Relaxed surfaces of SiTi2Ni9 (R-3m)

Miller indices refer to the conventional cell with roughly a = 5.0 Å, c = 18.4 Å. A slab's termination, or an adsorbate's site, needn't be the most stable one. Unless it was free, the lattice is the bulk crystal's, which may come from another functional.

A (0001) slab (18 Ni, 2 Si and 4 Ti atoms), relaxed in r2SCAN with the first 8 atoms held:
24
Lattice="5.0025 0 0 -2.5013 4.3323 0 0 0 24.9338" pbc="T T F"
Si 0 0 11.464
Ni 2.501 0 11.464
Ni -1.251 2.166 11.464
Ni 1.251 2.166 11.464
Ni 1.275 0.736 13.47
Ni 3.728 0.736 13.47
Ni 2.501 2.86 13.47
Ti 0 2.888 13.583
Ti 0 0 7.441
Ni 2.501 0.008 7.392
Ni 1.257 2.162 7.392
Ni 3.745 2.162 7.392
Ti 2.501 1.444 9.303
Ni 0 1.463 9.467
Ni -1.234 3.601 9.467
Ni 1.234 3.601 9.467
Ti 0 0 15.52
Ni 2.501 0.038 15.568
Ni 1.284 2.147 15.568
Ni 3.719 2.147 15.568
Si 0 2.888 17.448
Ni 1.243 0.718 17.577
Ni 3.759 0.718 17.577
Ni 2.501 2.897 17.577

A (01-12) slab (27 Ni, 3 Si and 6 Ti atoms), relaxed in r2SCAN with the first 12 atoms held:
36
Lattice="5.0025 0 0 0 6.7671 0 0 0 24.9366" pbc="T T F"
Ni 1.226 2.79 11.268
Ni 3.776 2.79 11.268
Ni 0 4.918 11.458
Si 2.501 4.918 11.458
Ni 1.226 0.279 11.649
Ni 3.776 0.279 11.649
Ti 2.501 1.769 13.166
Ni 0 1.883 13.189
Ni 1.251 3.994 13.417
Ni 3.752 3.994 13.417
Ni 2.501 6.104 13.646
Ti 0 6.218 13.669
Ni 1.238 4.676 7.39
Ni 3.765 4.676 7.39
Ni 2.501 6.742 7.618
Ni 1.258 2.106 7.662
Ni 3.745 2.106 7.662
Si 0 6.752 7.718
Ti 0 3.599 9.189
Ni 2.501 3.711 9.218
Ni 1.263 5.818 9.552
Ni 3.74 5.818 9.552
Ti 2.501 1.332 9.662
Ni 0 1.188 9.76
Ni 1.261 0.925 15.188
Ni 3.742 0.925 15.188
Si 0 3.037 15.274
Ni 2.501 3.098 15.408
Ni 1.282 5.222 15.598
Ni 3.72 5.222 15.598
Ni 2.501 0.006 17.056
Ti 0 6.627 17.201
Ni 1.231 2.134 17.279
Ni 3.772 2.134 17.279
Ni 0 4.138 17.37
Ti 2.501 4.37 17.604

A (02-21) slab (45 Ni, 5 Si and 10 Ti atoms), relaxed in r2SCAN:
60
Lattice="5.0025 0 0 -2.5013 12.3246 0 0 0 24.2969" pbc="T T F"
Ni 1.243 1.713 7.341
Ni 3.76 1.713 7.341
Ti 2.501 8.092 7.507
Ni 0 7.952 7.643
Ni 2.501 3.777 7.927
Ni 0 12.092 7.919
Ti 0 3.756 8.062
Ni 1.299 5.898 8.13
Ni 3.704 5.898 8.13
Si 2.501 12.077 8.053
Ni -1.224 10.066 8.306
Ni 1.224 10.066 8.306
Ti 2.501 1.888 9.414
Ni 0 1.778 9.527
Ni -1.262 7.944 9.634
Ni 1.262 7.944 9.634
Ni -1.235 12.012 10.044
Ni 1.235 12.012 10.044
Ni 0 5.93 10.114
Si 2.501 5.93 10.153
Ni 1.238 3.854 10.288
Ni 3.764 3.854 10.288
Ti 2.501 9.872 10.448
Ni 0 9.939 10.491
Ni 1.228 1.566 11.607
Ni 3.775 1.566 11.607
Ti 0 7.834 11.84
Ni 2.501 7.749 11.853
Ni 1.251 5.655 12.148
Ni 3.752 5.655 12.148
Si 0 11.817 12.148
Ni 2.501 11.817 12.148
Ni 0 3.56 12.444
Ti 2.501 3.475 12.457
Ni -1.273 9.743 12.69
Ni 1.273 9.743 12.69
Ti 0 1.437 13.849
Ni 2.501 1.37 13.806
Ni -1.263 7.455 14.009
Ni 1.263 7.455 14.009
Si 0 5.379 14.144
Ni 2.501 5.379 14.183
Ni -1.235 11.622 14.253
Ni 1.235 11.622 14.253
Ni 1.239 3.365 14.663
Ni 3.764 3.365 14.663
Ni 2.501 9.531 14.77
Ti 0 9.421 14.883
Ni 1.277 1.243 15.991
Ni 3.725 1.243 15.991
Ni 1.203 5.412 16.167
Ni 3.8 5.412 16.167
Ti 2.501 7.554 16.235
Si 2.501 11.557 16.244
Ni 0 7.532 16.37
Ni 0 11.542 16.378
Ni 2.501 3.357 16.654
Ti 0 3.217 16.79
Ni -1.259 9.596 16.956
Ni 1.259 9.596 16.956

A (10-11) slab (54 Ni, 6 Si and 12 Ti atoms), relaxed in r2SCAN:
72
Lattice="5.0025 0 0 0 12.5758 0 0 0 27.3495" pbc="T T F"
Ni 1.208 11.967 7.752
Ni 3.794 11.967 7.752
Ni 1.282 1.813 8.291
Ni 3.72 1.813 8.291
Ni 1.255 7.847 8.329
Ni 3.747 7.847 8.329
Ni 0 9.944 8.254
Ti 0 3.818 8.524
Ti 2.501 10.041 8.485
Ni 2.501 4.061 8.558
Ni 0 6.134 9.415
Ni 2.501 0.041 9.573
Si 0 0.079 9.61
Si 2.501 6.257 9.611
Ti 2.501 2.398 10.315
Ti 0 8.653 10.272
Ni 0 2.303 10.441
Ni 2.501 8.581 10.436
Ni 1.26 10.781 10.571
Ni 3.743 10.781 10.571
Ni 1.214 4.484 10.651
Ni 3.788 4.484 10.651
Ni 1.255 0.5 11.622
Ni 3.748 0.5 11.622
Ni 1.233 6.787 11.578
Ni 3.77 6.787 11.578
Ni 1.229 2.777 12.511
Ni 3.774 2.777 12.511
Ni 1.266 9.069 12.484
Ni 3.736 9.069 12.484
Ti 2.501 4.892 12.749
Ni 0 4.986 12.71
Ti 0 11.169 12.741
Ni 2.501 11.253 12.688
Ni 0 0.992 13.698
Si 2.501 0.984 13.677
Si 0 7.294 13.672
Ni 2.501 7.286 13.652
Ni 2.501 3.292 14.639
Ti 0 3.386 14.6
Ti 2.501 9.685 14.608
Ni 0 9.6 14.662
Ni 1.272 5.501 14.839
Ni 3.73 5.501 14.839
Ni 1.235 11.784 14.865
Ni 3.768 11.784 14.865
Ni 1.246 7.777 15.727
Ni 3.756 7.777 15.727
Ni 1.268 1.491 15.771
Ni 3.734 1.491 15.771
Ni 1.287 3.794 16.699
Ni 3.716 3.794 16.699
Ni 1.241 10.073 16.778
Ni 3.761 10.073 16.778
Ni 2.501 5.975 16.909
Ni 0 12.273 16.914
Ti 0 5.88 17.034
Ti 2.501 12.201 17.077
Si 0 2.021 17.738
Si 2.501 8.198 17.74
Ni 0 8.237 17.776
Ni 2.501 2.144 17.935
Ni 0 4.217 18.791
Ti 2.501 4.46 18.825
Ti 0 10.812 18.865
Ni 1.246 0.431 19.021
Ni 3.757 0.431 19.021
Ni 1.219 6.465 19.058
Ni 3.783 6.465 19.058
Ni 2.501 10.91 19.096
Ni 1.293 8.887 19.597
Ni 3.709 8.887 19.597
